Relaxed point defects in Mg2SnGe5Se12 (P312)

Each is one defect in a periodic cell, named by the atoms that it adds and removes. Nearby atoms may have rearranged, and its site needn't be the most stable one. Unless it was free, the lattice is the bulk crystal's, which may come from another functional.

One Se vacancy (Ge15Mg6Se35Sn3, charge -1, atomic moments summing to 0.7 μB), relaxed in r2SCAN+rVV10:
59
Lattice="9.7559 5.6326 0 0 11.2651 0 0 0 13.3419" pbc="T T T"
Mg 3.228 1.864 0.043
Ge 6.431 14.934 0.061
Ge 3.204 5.603 1.155
Ge 9.716 16.873 1.192
Se 2.026 7.6 1.637
Se 5.198 9.324 1.648
Se 8.531 14.847 1.645
Se 1.976 3.684 1.698
Se 5.532 5.523 1.663
Se 8.588 7.619 1.685
Se 2.271 11.123 1.694
Ge 6.757 11.243 1.654
Se 5.337 13.281 1.681
Se 0.981 1.897 4.881
Se 4.401 3.875 4.889
Se 1.163 5.558 4.872
Se 7.683 5.554 4.889
Se 4.238 7.527 4.866
Se 1.14 9.507 4.901
Se 7.664 9.504 4.914
Se 4.44 11.193 4.879
Se 7.485 13.166 4.896
Ge 3.264 1.886 5.457
Ge 0.01 7.518 5.478
Ge 6.518 7.516 5.469
Sn 3.266 5.647 6.634
Mg 3.278 9.397 6.648
Sn 0.013 0.019 6.66
Mg 0.028 3.773 6.67
Mg 6.523 3.769 6.671
Sn 6.518 11.284 6.665
Ge 3.279 1.909 7.826
Ge 0.019 7.532 7.847
Ge 6.517 7.536 7.841
Se 2.133 3.875 8.425
Se 5.364 5.561 8.414
Se 2.308 7.488 8.412
Se 8.799 7.494 8.434
Se 5.373 9.509 8.429
Se 2.133 11.198 8.406
Se 8.62 11.195 8.432
Se 5.554 13.125 8.437
Se 8.636 15.136 8.447
Se 1.309 9.394 11.549
Se 1.077 1.999 11.611
Se 4.469 3.648 11.639
Se 7.409 5.526 11.647
Se 0.93 5.606 11.556
Se 4.299 7.663 11.615
Se 7.635 9.306 11.625
Se 7.52 13.268 11.737
Se 4.288 11.2 11.761
Ge 3.224 5.613 12.119
Ge 9.702 5.612 12.158
Ge 6.55 11.224 12.555
Mg 0.095 7.65 13.103
Ge 0.009 3.635 13.161
Mg 6.467 7.508 13.32
Ge 3.292 9.431 13.314

One interstitial Mg atom (Ge15Mg7Se36Sn3, charge +2), loosely relaxed in r2SCAN+rVV10:
61
Lattice="9.7559 5.6326 0 0 11.2651 0 0 0 13.3419" pbc="T T T"
Ge 0.013 0.054 1.179
Ge 3.202 5.624 1.182
Ge 6.544 11.241 1.197
Se 5.562 5.517 1.586
Se 5.404 13.296 1.613
Se 8.526 14.948 1.586
Se 1.996 3.665 1.689
Se 2.156 7.676 1.689
Se 8.642 7.687 1.692
Se 5.259 9.318 1.692
Se 2.322 11.139 1.69
Se 8.849 11.13 1.699
Mg 6.508 15.015 3.342
Se 0.964 1.853 4.923
Se 1.204 5.559 4.913
Se 7.669 5.586 4.915
Se 4.186 7.51 4.905
Se 1.133 9.539 4.913
Se 7.61 9.523 4.941
Se 4.456 11.164 4.91
Se 7.505 13.131 4.935
Se 4.353 3.857 4.951
Ge 0.049 7.533 5.476
Ge 6.457 7.537 5.482
Ge 3.25 13.092 5.491
Mg 0.012 3.758 6.669
Mg 3.259 9.394 6.695
Sn 3.222 5.723 6.759
Sn 6.444 11.196 6.776
Sn 0.079 11.255 6.754
Mg 6.51 15.016 6.78
Ge 9.743 13.168 7.847
Ge 3.275 1.913 7.862
Ge 6.509 7.498 7.852
Se 2.113 3.878 8.445
Se 8.789 7.47 8.438
Se 8.612 11.182 8.425
Se 5.337 5.546 8.457
Se 2.251 7.523 8.498
Se 5.353 9.446 8.51
Se 2.154 11.199 8.483
Se 5.55 13.097 8.477
Se 8.629 15.144 8.472
Se 1.022 2.043 11.629
Se 4.47 3.657 11.593
Se 0.953 5.517 11.622
Se 7.44 5.584 11.592
Se 1.266 9.298 11.648
Se 7.771 9.329 11.627
Se 7.588 13.286 11.604
Se 4.306 7.686 11.656
Se 4.186 11.185 11.652
Ge 3.252 5.623 12.146
Ge 9.749 16.869 12.143
Ge 6.491 11.253 12.158
Ge 6.499 3.76 13.121
Mg 3.185 1.872 13.293
Mg 0.035 7.446 13.29
Mg 6.531 7.565 13.286
Ge 3.245 9.391 13.334
Ge 9.742 9.378 13.326

One interstitial Mg atom (Ge15Mg7Se36Sn3, charge +1, atomic moments summing to 0.7 μB), loosely relaxed in r2SCAN+rVV10:
61
Lattice="9.7559 5.6326 0 0 11.2651 0 0 0 13.3419" pbc="T T T"
Ge 3.245 9.391 0.016
Ge 0.024 0.04 1.194
Ge 3.207 5.643 1.183
Ge 6.529 11.238 1.195
Se 2.004 3.676 1.682
Se 5.527 5.6 1.669
Se 2.124 7.683 1.678
Se 8.651 7.68 1.687
Se 5.283 9.285 1.679
Se 8.84 11.129 1.688
Se 2.34 11.174 1.686
Se 5.346 13.227 1.686
Se 8.614 14.937 1.672
Mg 6.506 15.011 3.26
Se 0.969 1.858 4.914
Se 1.201 5.559 4.904
Se 7.664 5.572 4.92
Se 4.187 7.517 4.918
Se 1.143 9.533 4.925
Se 7.613 9.512 4.936
Se 4.451 11.158 4.919
Se 7.501 13.145 4.936
Se 4.367 3.854 4.954
Ge 0.046 7.53 5.477
Ge 6.461 7.529 5.488
Ge 3.253 13.094 5.492
Mg 0.013 3.757 6.661
Mg 3.261 9.395 6.709
Sn 0.078 11.258 6.747
Sn 3.223 5.718 6.755
Sn 6.45 11.197 6.77
Mg 6.51 15.018 6.78
Ge 9.744 13.163 7.85
Ge 3.271 1.911 7.864
Ge 6.516 7.499 7.859
Se 2.106 3.877 8.437
Se 8.8 7.475 8.434
Se 8.615 11.173 8.418
Se 5.338 5.551 8.462
Se 2.251 7.519 8.502
Se 5.359 9.447 8.513
Se 2.15 11.198 8.49
Se 5.546 13.096 8.476
Se 8.634 15.142 8.471
Se 4.406 3.659 11.537
Se 7.466 5.643 11.549
Se 7.613 13.23 11.539
Se 1.059 2.041 11.637
Se 0.926 5.543 11.629
Se 7.754 9.301 11.634
Se 4.294 7.679 11.663
Se 1.262 9.314 11.658
Se 4.193 11.182 11.66
Ge 3.232 5.615 12.147
Ge 6.503 11.248 12.155
Ge 9.744 16.887 12.156
Ge 6.492 3.762 13.08
Mg 3.222 1.894 13.289
Mg 6.527 7.523 13.292
Ge 9.746 9.376 13.304
Mg 9.748 13.107 13.285

One interstitial Sn atom (Ge15Mg6Se36Sn4, charge +2), loosely relaxed in r2SCAN+rVV10:
61
Lattice="9.7559 5.6326 0 0 11.2651 0 0 0 13.3419" pbc="T T T"
Ge 0.052 0.079 1.113
Ge 3.177 5.648 1.111
Ge 6.559 11.225 1.145
Se 5.544 5.645 1.478
Se 5.346 13.239 1.539
Se 8.638 14.931 1.491
Se 5.278 9.304 1.645
Se 2.351 11.166 1.646
Se 2.019 3.672 1.657
Se 2.141 7.692 1.654
Se 8.654 7.686 1.655
Se 8.855 11.141 1.676
Sn 6.519 3.777 3.322
Se 0.947 1.854 5.026
Se 1.186 5.546 4.98
Se 4.19 7.494 4.983
Se 1.115 9.531 4.996
Se 7.609 9.512 5.03
Se 4.436 11.156 4.999
Se 4.317 3.848 5.086
Se 7.706 5.597 5.079
Se 7.492 13.059 5.061
Ge 0.046 7.519 5.562
Ge 6.45 7.544 5.59
Ge 3.221 13.068 5.601
Mg 0.003 3.751 6.771
Sn 3.193 5.704 6.839
Mg 3.242 9.382 6.759
Sn 6.446 11.165 6.873
Sn 0.078 11.273 6.879
Mg 6.502 14.993 6.899
Ge 9.722 13.154 7.931
Ge 3.267 1.909 7.966
Ge 6.506 7.485 7.957
Se 5.315 5.541 8.536
Se 8.612 11.167 8.53
Se 2.095 3.859 8.557
Se 2.237 7.512 8.558
Se 8.769 7.488 8.579
Se 5.333 9.431 8.589
Se 2.152 11.187 8.574
Se 5.541 13.073 8.566
Se 8.63 15.131 8.568
Se 7.455 5.605 11.538
Se 1.031 2.06 11.575
Se 4.476 3.67 11.564
Se 0.946 5.509 11.575
Se 4.292 7.701 11.596
Se 1.289 9.318 11.602
Se 7.794 9.345 11.57
Se 4.205 11.174 11.611
Se 7.593 13.299 11.569
Ge 3.243 5.639 12.083
Ge 0.011 11.252 12.08
Ge 6.507 11.26 12.112
Ge 6.513 3.797 13.06
Mg 3.177 1.873 13.211
Mg 0.057 7.44 13.21
Mg 6.547 7.604 13.192
Ge 0.001 3.754 13.305
Ge 3.254 9.399 13.308

One interstitial Sn atom (Ge15Mg6Se36Sn4, charge +4), relaxed in r2SCAN+rVV10:
61
Lattice="9.7559 5.6326 0 0 11.2651 0 0 0 13.3419" pbc="T T T"
Ge 3.272 9.357 0
Mg 6.525 7.509 0.057
Ge 6.645 11.239 1.017
Ge 3.205 5.574 1.238
Se 5.568 13.475 1.203
Ge 0.12 11.312 1.291
Se 8.904 11.115 1.638
Se 2.029 3.584 1.692
Se 2.19 7.674 1.701
Se 8.677 7.656 1.728
Se 5.301 9.422 1.694
Se 2.461 11.186 1.665
Se 8.969 14.842 1.913
Se 5.386 5.976 2.075
Sn 6.679 3.948 3.134
Se 7.45 13.231 4.799
Se 0.941 1.877 4.93
Se 4.367 3.866 4.874
Se 1.178 5.612 4.862
Se 4.44 11.173 4.941
Se 7.635 5.679 4.97
Se 4.092 7.632 4.974
Se 1.16 9.628 4.965
Se 7.567 9.59 4.952
Ge 0.024 7.613 5.381
Ge 6.37 7.635 5.498
Ge 3.24 13.112 5.46
Mg 9.741 9.418 6.623
Mg 6.459 3.804 6.755
Sn 3.155 5.829 6.767
Mg 3.208 9.439 6.788
Sn 0.148 11.301 6.837
Sn 6.336 11.122 6.87
Ge 3.249 1.968 7.83
Ge 9.655 13.209 7.763
Ge 6.483 7.503 7.863
Se 2.074 3.929 8.394
Se 5.278 5.568 8.439
Se 8.76 7.495 8.448
Se 8.584 11.196 8.374
Se 5.529 13.143 8.428
Se 8.581 15.189 8.439
Se 2.135 7.564 8.508
Se 5.313 9.421 8.603
Se 2.171 11.261 8.563
Se 4.257 3.59 11.318
Se 7.738 13.033 11.302
Se 0.946 1.924 11.58
Se 1.011 5.415 11.604
Se 1.281 9.225 11.649
Se 7.818 9.16 11.589
Se 4.182 11.137 11.584
Se 4.359 7.666 11.671
Se 7.386 5.444 11.773
Ge 6.501 11.071 11.99
Ge 3.293 5.624 12.196
Ge 0.02 11.112 12.264
Ge 6.378 14.62 12.41
Mg 3.12 1.83 13.188
Ge 0.033 3.675 13.307
Mg 0.11 7.378 13.253

One interstitial Sn atom (Ge15Mg6Se36Sn4, charge -2), loosely relaxed in r2SCAN+rVV10:
61
Lattice="9.7559 5.6326 0 0 11.2651 0 0 0 13.3419" pbc="T T T"
Ge 3.354 5.697 1.103
Ge 9.697 5.696 1.081
Ge 6.56 11.189 1.102
Se 2.05 3.753 1.545
Se 5.476 13.296 1.487
Se 2.282 11.133 1.564
Se 8.601 14.963 1.616
Se 5.608 5.575 1.675
Se 2.126 7.582 1.678
Se 8.617 7.662 1.683
Se 5.363 9.31 1.722
Se 8.798 11.269 1.726
Sn 3.268 13.145 2.933
Se 7.643 5.539 4.934
Se 4.195 7.523 4.942
Se 1.137 5.515 4.994
Se 1.128 9.467 4.975
Se 7.63 9.485 4.975
Se 7.44 13.14 4.97
Se 0.99 1.879 5.096
Se 4.35 3.826 5.12
Se 4.356 11.183 5.134
Ge 6.479 7.5 5.521
Ge 9.726 13.121 5.53
Ge 3.23 1.868 5.908
Sn 9.699 5.601 6.768
Sn 3.222 5.684 6.791
Mg 3.226 9.356 6.783
Mg 9.718 9.392 6.788
Sn 6.518 11.242 6.798
Mg 6.51 15.019 6.757
Ge 6.484 7.507 7.892
Ge 9.724 13.155 7.903
Ge 3.23 1.889 8.247
Se 5.347 5.543 8.5
Se 2.236 7.518 8.533
Se 8.747 7.478 8.516
Se 5.34 9.456 8.513
Se 8.615 11.182 8.543
Se 8.561 15.108 8.506
Se 2.045 3.891 8.6
Se 2.07 11.132 8.568
Se 5.56 13.129 8.584
Se 1.097 1.956 11.431
Se 1.114 9.226 11.44
Se 4.258 11.242 11.444
Se 4.497 3.695 11.475
Se 0.972 5.717 11.532
Se 4.448 7.556 11.494
Se 7.64 9.294 11.482
Se 7.706 13.247 11.516
Se 7.494 5.674 11.563
Ge 0.058 11.223 12.045
Ge 3.254 5.616 12.057
Ge 6.515 11.29 12.069
Mg 3.259 13.133 12.978
Ge 6.618 3.85 13.125
Ge 3.284 9.279 13.093
Ge 9.66 9.411 13.123
Mg 0.031 7.5 13.312
Mg 6.509 7.545 13.328

One interstitial Sn atom (Ge15Mg6Se36Sn4, charge +3, atomic moments summing to 0.7 μB), loosely relaxed in r2SCAN+rVV10:
61
Lattice="9.7559 5.6326 0 0 11.2651 0 0 0 13.3419" pbc="T T T"
Ge 0.043 0.099 1.152
Ge 3.162 5.639 1.157
Ge 6.574 11.216 1.18
Se 5.539 5.581 1.523
Se 8.587 14.959 1.526
Se 5.384 13.257 1.562
Se 2.002 3.664 1.686
Se 2.146 7.695 1.681
Se 8.641 7.703 1.681
Se 5.27 9.311 1.677
Se 8.87 11.138 1.696
Se 2.344 11.168 1.673
Sn 6.517 15.025 3.329
Se 0.949 1.849 5.005
Se 4.343 3.838 5.036
Se 1.203 5.54 4.962
Se 7.685 5.597 4.997
Se 4.167 7.496 4.96
Se 1.121 9.546 4.969
Se 7.604 9.518 5.019
Se 4.457 11.146 4.981
Se 7.506 13.086 4.988
Ge 0.066 7.526 5.519
Ge 6.429 7.545 5.552
Ge 3.235 13.056 5.567
Mg 0.007 3.748 6.745
Mg 3.248 9.385 6.747
Sn 3.187 5.743 6.844
Sn 6.415 11.13 6.888
Sn 0.12 11.26 6.867
Mg 6.502 14.996 6.877
Ge 3.281 1.911 7.936
Ge 6.508 7.465 7.922
Ge 9.722 13.155 7.893
Se 2.104 3.864 8.516
Se 5.31 5.532 8.514
Se 8.777 7.466 8.529
Se 8.609 11.169 8.491
Se 5.554 13.073 8.545
Se 8.632 15.136 8.527
Se 2.227 7.536 8.556
Se 5.333 9.399 8.593
Se 2.175 11.19 8.569
Se 1.01 2.054 11.595
Se 4.462 3.663 11.576
Se 0.959 5.51 11.594
Se 7.444 5.619 11.562
Se 4.304 7.704 11.634
Se 1.284 9.31 11.631
Se 7.788 9.359 11.596
Se 4.195 11.194 11.645
Se 7.609 13.297 11.587
Ge 3.253 5.641 12.119
Ge 0.001 11.241 12.113
Ge 6.498 11.27 12.141
Ge 6.508 3.79 13.029
Mg 3.148 1.886 13.24
Mg 0.064 7.426 13.24
Mg 6.556 7.618 13.231
Ge 3.251 9.407 13.328
Ge 9.75 9.387 13.317

One interstitial Sn atom (Ge15Mg6Se36Sn4, charge +1, atomic moments summing to 0.7 μB), loosely relaxed in r2SCAN+rVV10:
61
Lattice="9.7559 5.6326 0 0 11.2651 0 0 0 13.3419" pbc="T T T"
Ge 3.253 9.399 0.017
Ge 0.07 0.072 1.165
Ge 3.178 5.663 1.154
Ge 6.539 11.213 1.172
Se 5.487 5.76 1.638
Se 8.75 14.926 1.635
Se 2.026 3.676 1.69
Se 2.118 7.699 1.675
Se 8.664 7.682 1.69
Se 5.29 9.272 1.669
Se 8.838 11.149 1.701
Se 2.372 11.197 1.672
Se 5.273 13.139 1.671
Sn 6.511 3.773 3.186
Se 1.171 5.546 4.947
Se 0.957 1.863 4.974
Se 4.185 7.505 4.962
Se 1.134 9.513 4.978
Se 7.613 9.49 4.98
Se 4.425 11.147 4.977
Se 4.33 3.841 5.065
Se 7.691 5.578 5.051
Se 7.484 13.082 5.057
Ge 0.042 7.514 5.553
Ge 6.451 7.532 5.563
Ge 3.224 13.069 5.575
Mg 3.246 9.38 6.748
Mg 9.755 9.38 6.724
Sn 3.201 5.685 6.798
Sn 6.463 11.175 6.819
Sn 0.067 11.274 6.819
Mg 6.501 14.999 6.874
Ge 3.256 1.903 7.942
Ge 6.507 7.496 7.931
Ge 9.729 13.145 7.921
Se 2.082 3.859 8.515
Se 5.324 5.548 8.518
Se 2.25 7.493 8.53
Se 8.781 7.494 8.524
Se 2.133 11.184 8.542
Se 8.618 11.152 8.496
Se 5.532 13.073 8.535
Se 8.634 15.129 8.538
Se 5.345 9.449 8.554
Se 4.412 3.676 11.518
Se 7.487 5.654 11.527
Se 7.63 13.244 11.522
Se 1.057 2.067 11.623
Se 0.935 5.534 11.616
Se 4.294 7.698 11.637
Se 1.283 9.325 11.638
Se 7.779 9.328 11.621
Se 4.205 11.177 11.641
Ge 3.237 5.639 12.127
Ge 0.018 11.267 12.132
Ge 6.507 11.262 12.139
Ge 6.506 3.785 12.972
Mg 3.218 1.9 13.23
Mg 0.022 7.466 13.234
Mg 6.548 7.564 13.232
Ge 0.003 3.762 13.319

One interstitial Sn atom (Ge15Mg6Se36Sn4, charge -1, atomic moments summing to 0.7 μB), loosely relaxed in r2SCAN+rVV10:
61
Lattice="9.7559 5.6326 0 0 11.2651 0 0 0 13.3419" pbc="T T T"
Mg 6.497 7.537 -0.001
Ge 3.357 5.713 1.121
Ge 9.695 5.693 1.103
Ge 6.542 11.185 1.123
Se 2.047 3.758 1.538
Se 5.489 13.303 1.505
Se 2.273 11.108 1.584
Se 8.59 14.968 1.628
Se 5.62 5.56 1.672
Se 2.137 7.594 1.701
Se 8.636 7.686 1.682
Se 8.823 11.222 1.668
Se 5.362 9.306 1.761
Sn 3.254 13.127 2.915
Se 7.656 5.547 4.937
Se 4.186 7.523 4.934
Se 1.145 5.533 4.98
Se 1.122 9.488 4.967
Se 7.621 9.492 4.976
Se 7.436 13.141 4.968
Se 0.974 1.874 5.093
Se 4.352 3.832 5.107
Se 4.375 11.171 5.13
Ge 6.472 7.501 5.513
Ge 9.728 13.134 5.518
Ge 3.228 1.864 5.867
Mg 6.509 3.758 6.751
Sn 3.227 5.678 6.767
Mg 3.22 9.356 6.778
Mg 9.721 9.394 6.77
Sn 6.522 11.245 6.781
Sn 9.702 16.862 6.761
Ge 6.48 7.508 7.882
Ge 9.716 13.151 7.891
Ge 3.233 1.892 8.202
Se 5.342 5.545 8.486
Se 2.232 7.494 8.512
Se 8.75 7.469 8.493
Se 5.347 9.471 8.499
Se 8.609 11.168 8.523
Se 8.566 15.111 8.5
Se 2.053 3.894 8.575
Se 2.062 11.146 8.561
Se 5.563 13.118 8.56
Se 1.071 1.995 11.497
Se 4.499 3.704 11.48
Se 4.427 7.562 11.5
Se 1.143 9.243 11.466
Se 7.651 9.311 11.533
Se 4.26 11.225 11.468
Se 7.702 13.263 11.513
Se 0.958 5.648 11.565
Se 7.493 5.656 11.561
Ge 3.259 5.613 12.081
Ge 0.05 11.218 12.072
Ge 6.512 11.317 12.087
Mg 3.286 13.139 12.985
Ge 6.618 3.853 13.125
Ge 3.297 9.27 13.114
Ge 9.626 9.399 13.13
Mg 0.05 7.52 13.307

One interstitial Ge atom (Ge16Mg6Se36Sn3, charge +2), loosely relaxed in r2SCAN+rVV10:
61
Lattice="9.7559 5.6326 0 0 11.2651 0 0 0 13.3419" pbc="T T T"
Ge 6.499 3.767 0.011
Mg 9.732 13.2 0.016
Ge 3.232 5.649 1.184
Ge 9.741 9.395 1.201
Ge 6.468 11.236 1.191
Ge 0.055 11.278 1.194
Se 5.541 5.494 1.693
Se 2.12 7.659 1.692
Se 5.256 9.285 1.706
Se 2.358 11.126 1.701
Se 5.446 13.303 1.702
Se 8.514 14.996 1.693
Se 2.232 3.585 1.972
Se 8.485 7.527 1.968
Se 8.732 11.385 2.022
Se 0.981 1.887 4.902
Se 7.669 5.539 4.931
Se 1.174 5.56 4.907
Se 4.232 7.503 4.868
Se 1.124 9.503 4.897
Se 7.637 9.501 4.931
Se 4.443 11.199 4.871
Se 7.475 13.172 4.935
Se 4.407 3.868 4.95
Ge 0.005 7.518 5.497
Ge 6.502 7.506 5.484
Ge 3.264 13.141 5.483
Mg 3.27 9.39 6.618
Mg 0.015 3.765 6.674
Sn 3.267 5.654 6.666
Sn 0.008 11.263 6.667
Sn 6.496 11.283 6.669
Mg 6.52 15.025 6.726
Ge 6.504 7.525 7.846
Ge 3.269 13.151 7.846
Ge 0.021 7.545 7.859
Se 2.13 3.864 8.432
Se 5.35 5.563 8.45
Se 2.31 7.501 8.414
Se 8.79 7.481 8.42
Se 5.348 9.497 8.406
Se 2.126 11.164 8.39
Se 8.615 11.203 8.414
Se 5.543 13.101 8.459
Se 8.641 15.145 8.471
Se 7.504 9.25 11.32
Se 1.236 1.879 11.35
Se 0.959 5.775 11.383
Se 4.521 3.63 11.634
Se 7.421 5.586 11.647
Se 1.242 9.319 11.647
Se 4.211 11.135 11.63
Se 7.578 13.326 11.639
Se 4.277 7.638 11.658
Ge 3.256 5.558 12.144
Ge 9.731 9.375 12.135
Ge 9.716 5.613 12.154
Ge 6.509 11.288 12.151
Mg 6.435 7.477 13.34
Ge 3.23 9.357 13.324
Mg 3.311 13.089 13.333

One interstitial Ge atom (Ge16Mg6Se36Sn3, charge +4), relaxed in r2SCAN+rVV10:
61
Lattice="9.7559 5.6326 0 0 11.2651 0 0 0 13.3419" pbc="T T T"
Ge 3.379 5.67 1.004
Ge 9.511 5.65 1.31
Se 2.421 7.865 1.348
Se 2.17 11.193 1.421
Ge 6.811 11.251 1.357
Se 5.672 5.423 1.522
Se 8.388 14.852 1.53
Se 2.122 3.78 1.681
Se 8.636 7.767 1.744
Se 9.112 11.198 1.752
Se 5.293 13.02 2.032
Se 5.626 9.295 2.099
Ge 4.128 11.051 2.783
Se 0.848 1.934 4.896
Se 4.347 3.928 4.899
Se 1.148 5.571 4.944
Se 7.614 5.594 4.905
Se 4.181 7.571 4.919
Se 1.057 9.492 4.951
Se 7.618 9.573 5.044
Se 7.404 13.108 5.025
Se 4.205 11.236 5.112
Ge 3.082 2.063 5.519
Ge 6.463 7.559 5.519
Ge 9.706 13.132 5.548
Mg 6.465 3.788 6.697
Sn 3.213 5.67 6.691
Sn 9.68 5.665 6.69
Mg 0 3.77 6.75
Mg 3.124 9.302 6.785
Sn 6.686 11.262 6.92
Ge 3.214 1.902 7.88
Ge 6.476 7.563 7.886
Ge 9.739 13.192 7.917
Se 5.318 5.589 8.441
Se 2.042 11.215 8.441
Se 2.12 3.885 8.494
Se 2.256 7.47 8.514
Se 8.751 7.501 8.491
Se 5.301 9.542 8.463
Se 5.497 13.133 8.459
Se 8.567 15.153 8.47
Se 8.679 11.197 8.619
Se 4.471 7.492 11.324
Se 1.102 9.306 11.362
Se 4.58 3.574 11.512
Se 7.592 5.632 11.452
Se 1.112 2.074 11.647
Se 0.964 5.534 11.561
Se 7.537 13.214 11.616
Se 7.804 9.295 11.712
Se 4.215 11.104 11.77
Ge 3.283 5.508 11.977
Ge 0.1 11.297 12.242
Ge 6.543 11.176 12.331
Ge 3.153 9.04 12.606
Ge 6.628 3.974 12.949
Mg 0.05 7.499 13.234
Mg 6.566 7.455 13.244
Mg 3.295 1.973 13.312
Ge 0.114 3.778 13.314

One interstitial Ge atom (Ge16Mg6Se36Sn3, charge -2), loosely relaxed in r2SCAN+rVV10:
61
Lattice="9.7559 5.6326 0 0 11.2651 0 0 0 13.3419" pbc="T T T"
Mg 6.507 7.541 0.009
Ge 9.721 5.704 1.138
Ge 3.351 5.667 1.155
Ge 6.535 11.189 1.16
Se 5.42 13.287 1.595
Se 2.082 3.697 1.656
Se 5.609 5.58 1.71
Se 2.105 7.552 1.705
Se 8.607 7.663 1.71
Se 2.319 11.194 1.663
Se 8.63 14.957 1.65
Se 5.368 9.287 1.756
Se 8.786 11.289 1.755
Ge 3.268 13.148 2.842
Se 7.643 5.543 4.926
Se 4.197 7.524 4.934
Se 7.445 13.146 4.949
Se 0.947 1.881 5.026
Se 1.142 5.528 4.973
Se 1.125 9.476 4.962
Se 7.632 9.49 4.964
Se 4.367 3.862 5.053
Se 4.38 11.152 5.058
Ge 6.482 7.505 5.512
Ge 9.728 13.128 5.521
Ge 3.229 1.868 5.682
Mg 6.499 3.757 6.734
Sn 9.709 5.615 6.731
Sn 3.226 5.672 6.756
Mg 3.234 9.368 6.759
Mg 9.726 9.396 6.761
Sn 6.506 11.256 6.758
Ge 6.487 7.513 7.883
Ge 9.725 13.16 7.893
Ge 3.232 1.895 8.039
Se 2.067 3.875 8.535
Se 5.34 5.552 8.486
Se 2.243 7.505 8.508
Se 8.757 7.474 8.497
Se 5.349 9.47 8.495
Se 2.074 11.164 8.503
Se 8.601 11.188 8.512
Se 5.534 13.126 8.525
Se 8.567 15.121 8.481
Se 1.093 1.954 11.466
Se 4.496 3.687 11.514
Se 4.43 7.556 11.542
Se 1.121 9.232 11.464
Se 7.65 9.3 11.542
Se 4.255 11.234 11.482
Se 7.685 13.245 11.542
Se 0.974 5.687 11.553
Se 7.502 5.663 11.607
Ge 3.25 5.603 12.103
Ge 0.068 11.22 12.097
Ge 6.504 11.29 12.125
Mg 3.257 13.127 13.017
Ge 3.282 9.278 13.142
Ge 6.61 3.85 13.169
Ge 9.663 9.4 13.172
Mg 0.028 7.498 13.31

One interstitial Ge atom (Ge16Mg6Se36Sn3, charge -4), relaxed in r2SCAN+rVV10:
61
Lattice="9.7559 5.6326 0 0 11.2651 0 0 0 13.3419" pbc="T T T"
Mg 6.566 7.517 0.03
Ge 3.431 5.695 1.173
Ge 9.745 5.716 1.188
Ge 6.56 11.176 1.19
Se 2.155 3.68 1.672
Se 2.11 7.514 1.733
Se 2.367 11.243 1.706
Se 5.378 13.265 1.658
Se 8.771 14.948 1.73
Se 5.656 5.67 1.804
Se 8.622 7.65 1.767
Se 5.425 9.25 1.762
Se 8.776 11.396 1.81
Ge 3.271 1.9 2.826
Se 1.101 5.532 4.964
Se 7.596 5.521 4.985
Se 4.159 7.547 4.972
Se 1.089 9.478 4.976
Se 7.614 9.474 4.987
Se 7.394 13.168 4.967
Se 0.795 1.864 5.054
Se 4.418 3.989 5.097
Se 4.383 10.987 5.065
Ge 3.215 13.117 5.3
Ge 6.443 7.5 5.542
Ge 9.683 13.129 5.513
Sn 9.68 5.621 6.744
Sn 6.447 11.249 6.74
Mg 6.457 3.768 6.791
Sn 3.197 5.665 6.752
Mg 3.193 9.36 6.787
Mg 9.7 9.384 6.765
Ge 3.2 1.882 7.717
Ge 6.445 7.518 7.913
Ge 9.689 13.146 7.89
Se 2.068 3.825 8.443
Se 2.064 11.198 8.446
Se 5.293 5.574 8.545
Se 2.208 7.493 8.511
Se 8.716 7.468 8.524
Se 5.309 9.476 8.52
Se 8.568 11.166 8.49
Se 5.444 13.121 8.457
Se 8.55 15.111 8.507
Se 1.157 1.964 11.477
Se 4.483 3.688 11.454
Se 1.022 5.719 11.492
Se 1.128 9.248 11.453
Se 7.617 9.284 11.536
Se 4.286 11.24 11.498
Se 7.747 13.187 11.474
Se 7.56 5.677 11.621
Se 4.462 7.545 11.576
Ge 3.265 5.579 12.13
Ge 0.112 11.24 12.145
Ge 6.537 11.305 12.142
Mg 3.328 13.167 13.004
Ge 3.307 9.267 13.142
Ge 9.678 9.4 13.112
Ge 6.677 15.1 13.208
Mg 0.054 7.494 13.295

One interstitial Ge atom (Ge16Mg6Se36Sn3, charge +1, atomic moments summing to 0.7 μB), loosely relaxed in r2SCAN+rVV10:
61
Lattice="9.7559 5.6326 0 0 11.2651 0 0 0 13.3419" pbc="T T T"
Ge 6.495 3.773 0.011
Mg 6.408 7.471 0.003
Mg 9.737 13.231 0.002
Ge 3.215 5.658 1.181
Ge 9.742 9.387 1.199
Ge 6.476 11.228 1.19
Ge 0.073 11.289 1.196
Se 5.512 5.523 1.712
Se 2.069 7.63 1.711
Se 5.311 9.276 1.731
Se 2.359 11.17 1.726
Se 5.446 13.278 1.72
Se 8.542 15.01 1.71
Se 2.239 3.569 1.95
Se 8.473 7.53 1.961
Se 8.755 11.393 1.996
Se 0.983 1.886 4.915
Se 4.413 3.869 4.94
Se 7.667 5.532 4.917
Se 1.174 5.562 4.918
Se 4.231 7.506 4.875
Se 1.128 9.505 4.904
Se 7.635 9.498 4.938
Se 4.441 11.199 4.881
Se 7.469 13.181 4.932
Ge 0 7.521 5.494
Ge 6.504 7.498 5.483
Ge 3.267 13.146 5.486
Mg 3.273 9.392 6.628
Sn 0 0 6.668
Mg 0.015 3.764 6.675
Mg 6.519 3.763 6.717
Sn 3.269 5.649 6.666
Sn 6.498 11.285 6.669
Ge 6.508 7.527 7.846
Ge 3.265 13.149 7.849
Ge 0.018 7.537 7.856
Se 2.125 3.862 8.429
Se 5.356 5.561 8.44
Se 2.306 7.499 8.415
Se 8.793 7.485 8.425
Se 5.352 9.498 8.411
Se 2.121 11.162 8.396
Se 8.613 11.193 8.414
Se 5.542 13.106 8.451
Se 8.639 15.14 8.458
Se 7.497 9.245 11.334
Se 1.247 1.879 11.37
Se 0.956 5.773 11.394
Se 4.483 3.598 11.619
Se 7.421 5.631 11.64
Se 4.285 7.593 11.623
Se 1.209 9.33 11.611
Se 4.233 11.16 11.607
Se 7.611 13.316 11.631
Ge 3.262 5.539 12.141
Ge 9.728 9.373 12.134
Ge 9.705 5.616 12.159
Ge 6.516 11.303 12.152
Ge 3.23 9.349 13.326
Mg 3.329 13.068 13.338
